Relaxed surfaces of NiV2O6 (C2/m)

Miller indices refer to the conventional cell with roughly a = 9.2 Å, b = 3.5 Å, c = 6.5 Å, beta = 111.8°. A slab's termination, or an adsorbate's site, needn't be the most stable one. Unless it was free, the lattice is the bulk crystal's, which may come from another functional.

A (001) slab with H added as an adsorbate (1 H, 4 Ni, 24 O and 8 V atoms, net moment 1 μB), relaxed in r2SCAN+U with the first 12 atoms held:
37
Lattice="1.7082 4.6475 0 -6.8329 0 0 0 0 26.2837" pbc="T T F"
O -3.417 2.639 5.949
O 0.001 2.64 5.948
V -5.125 2.399 6.625
V -1.708 2.399 6.625
O -5.124 0.846 7.125
O -1.707 0.847 7.125
O -5.126 3.346 8.012
O -1.709 3.346 8.01
Ni -3.418 4.405 8.762
Ni 0.001 4.405 8.763
O -3.416 0.872 9.455
O 0 0.872 9.455
O -3.412 3.359 10.426
O -0.006 3.363 10.429
V -3.419 1.764 10.868
V 0.001 1.765 10.869
O -5.126 1.601 11.509
O -1.709 1.585 11.506
O 0.004 0.224 12.347
O -3.423 0.237 12.357
V -1.708 0.049 12.97
V -5.127 0.066 13.003
O -3.412 3.115 13.428
O -0.006 3.09 13.382
O -1.698 0.922 14.398
O -5.137 0.957 14.424
Ni -3.385 2.077 15.113
Ni -0.044 2.089 15.07
O -1.709 3.136 15.77
O -5.104 3.218 15.769
O -3.368 1.126 16.85
O -0.068 1.12 16.821
V -1.811 4.154 17.138
V -5.086 4.142 17.158
H 0.007 2.656 17.874
O 0.026 3.637 17.946
O -3.532 3.897 17.896

A (001) slab with H added as an adsorbate (1 H, 4 Ni, 24 O and 8 V atoms, net moment 1 μB), relaxed in r2SCAN+U with the first 12 atoms held:
37
Lattice="1.7082 4.6475 0 -6.8329 0 0 0 0 26.2837" pbc="T T F"
O -3.417 2.639 5.949
O 0.001 2.64 5.948
V -5.125 2.399 6.625
V -1.708 2.399 6.625
O -5.124 0.846 7.125
O -1.707 0.847 7.125
O -5.126 3.346 8.012
O -1.709 3.346 8.01
Ni -3.418 4.405 8.762
Ni 0.001 4.405 8.763
O -3.416 0.872 9.455
O 0 0.872 9.455
O -3.422 3.363 10.425
O -0.001 3.364 10.431
V -3.419 1.77 10.867
V -0.002 1.767 10.868
O -5.127 1.618 11.517
O -1.713 1.623 11.513
O -3.416 0.276 12.398
O -0.006 0.284 12.389
V -1.71 0.134 13.042
V -5.13 0.144 13.053
O -3.43 3.207 13.531
O 0.008 3.208 13.546
O -5.138 1.058 14.445
O -1.709 1.069 14.433
Ni -3.347 2.138 15.165
Ni -0.082 2.164 15.211
O -1.752 3.179 15.971
O -5.213 2.974 16.197
H -4.974 2.144 16.668
O -3.518 1.08 16.817
O -0.094 1.059 16.851
V -1.834 4.161 17.362
V 1.508 4.269 17.6
O -3.404 3.945 18.09
O -0.195 3.935 18.179

A (001) slab with H added as an adsorbate (1 H, 4 Ni, 24 O and 8 V atoms, net moment 1 μB), relaxed in r2SCAN+U with the first 12 atoms held:
37
Lattice="1.7082 4.6475 0 -6.8329 0 0 0 0 26.2837" pbc="T T F"
O -3.417 2.639 5.949
O 0.001 2.64 5.948
V -5.125 2.399 6.625
V -1.708 2.399 6.625
O -5.124 0.846 7.125
O -1.707 0.847 7.125
O -5.126 3.346 8.012
O -1.709 3.346 8.01
Ni -3.418 4.405 8.762
Ni 0.001 4.405 8.763
O -3.416 0.872 9.455
O 0 0.872 9.455
O -3.42 3.362 10.433
O 0.003 3.361 10.432
V -3.417 1.76 10.873
V -0.002 1.759 10.872
O -5.126 1.555 11.493
O -1.71 1.57 11.493
O -3.415 0.136 12.287
O -0.004 0.139 12.27
V -3.422 4.585 12.889
V 0.002 4.592 12.902
O -3.435 2.97 13.285
O 0.01 2.983 13.323
O -5.145 0.791 14.332
O -1.69 0.83 14.322
Ni -3.431 1.963 14.981
Ni 0.013 1.964 15.014
O -5.109 3.012 15.698
O -1.759 3.087 15.653
O -3.342 0.935 16.662
O -0.069 1.07 16.811
V -5.043 4.05 17.049
V -1.76 4.002 17.054
H -0.021 2.53 17.743
O -0.038 3.522 17.836
O -3.327 3.775 17.796

A (001) slab with H added as an adsorbate (1 H, 4 Ni, 24 O and 8 V atoms, net moment 1 μB), relaxed in r2SCAN+U with the first 12 atoms held:
37
Lattice="1.7082 4.6475 0 -6.8329 0 0 0 0 26.2837" pbc="T T F"
O -3.417 2.639 5.949
O 0.001 2.64 5.948
V -5.125 2.399 6.625
V -1.708 2.399 6.625
O -5.124 0.846 7.125
O -1.707 0.847 7.125
O -5.126 3.346 8.012
O -1.709 3.346 8.01
Ni -3.418 4.405 8.762
Ni 0.001 4.405 8.763
O -3.416 0.872 9.455
O 0 0.872 9.455
O -3.414 3.359 10.428
O -0.003 3.364 10.438
V -3.418 1.76 10.872
V 0 1.759 10.873
O -5.127 1.573 11.502
O -1.708 1.562 11.492
O -0.001 0.129 12.274
O -3.419 0.153 12.285
V -3.419 4.611 12.918
V -0.002 4.579 12.883
O -3.395 3.001 13.325
O -0.02 2.974 13.309
O -5.147 0.839 14.341
O -1.7 0.797 14.321
Ni -3.325 1.972 15.007
Ni -0.091 1.956 14.995
O -1.693 2.977 15.749
O -5.031 3.113 15.67
O -3.374 0.932 16.711
O -0.032 0.968 16.748
V -5.052 3.984 17.072
V -1.809 4.015 17.15
H 0.075 2.47 17.647
O 0.101 3.445 17.827
O -3.537 3.709 17.879

A (001) slab with H added as an adsorbate (1 H, 4 Ni, 24 O and 8 V atoms, net moment 1 μB), relaxed in r2SCAN+U with the first 12 atoms held:
37
Lattice="1.7082 4.6475 0 -6.8329 0 0 0 0 26.2837" pbc="T T F"
O -3.417 2.639 5.949
O 0.001 2.64 5.948
V -5.125 2.399 6.625
V -1.708 2.399 6.625
O -5.124 0.846 7.125
O -1.707 0.847 7.125
O -5.126 3.346 8.012
O -1.709 3.346 8.01
Ni -3.418 4.405 8.762
Ni 0.001 4.405 8.763
O -3.416 0.872 9.455
O 0 0.872 9.455
O -3.419 3.36 10.428
O 0.001 3.363 10.438
V -3.418 1.761 10.871
V 0 1.759 10.872
O -5.125 1.571 11.501
O -1.711 1.574 11.494
O -3.42 0.144 12.295
O 0 0.155 12.28
V -3.422 4.613 12.919
V 0 4.607 12.905
O -3.437 3.004 13.337
O 0.021 3.01 13.353
O -1.703 0.866 14.311
O -5.146 0.827 14.352
Ni -3.387 1.981 15.014
Ni -0.012 1.965 15.032
O -1.685 3.07 15.75
O -5.134 2.957 15.803
O -3.292 0.969 16.68
O -0.233 0.932 16.755
H -1.158 1.134 16.981
V -5.058 3.808 17.232
V -1.66 4.031 17.15
O -0.088 3.71 17.883
O -3.334 3.818 17.875

A (001) slab (4 Ni, 24 O and 8 V atoms), relaxed in r2SCAN+U with the first 12 atoms held:
36
Lattice="1.7082 4.6475 0 -6.8329 0 0 0 0 26.2837" pbc="T T F"
O -3.417 2.639 5.949
O 0.001 2.64 5.948
V -5.125 2.399 6.625
V -1.708 2.399 6.625
O -5.124 0.846 7.125
O -1.707 0.847 7.125
O -5.126 3.346 8.012
O -1.709 3.346 8.01
Ni -3.418 4.405 8.762
Ni 0.001 4.405 8.763
O -3.416 0.872 9.455
O 0 0.872 9.455
O -3.417 3.362 10.434
O -0.001 3.363 10.433
V -3.418 1.76 10.871
V -0.001 1.761 10.871
O -5.126 1.579 11.5
O -1.709 1.579 11.499
O -3.418 0.155 12.289
O -0.002 0.154 12.289
V -3.419 4.62 12.918
V -0.002 4.619 12.919
O -3.419 3.023 13.368
O -0.002 3.02 13.365
O -5.128 0.87 14.329
O -1.71 0.868 14.329
Ni -3.42 1.976 15.037
Ni -0.003 1.976 15.035
O -5.128 3.031 15.792
O -1.708 3.032 15.79
O -3.417 0.886 16.671
O -0.005 0.885 16.67
V -5.127 3.981 17.174
V -1.709 3.981 17.174
O -3.418 3.743 17.849
O -0.002 3.74 17.854
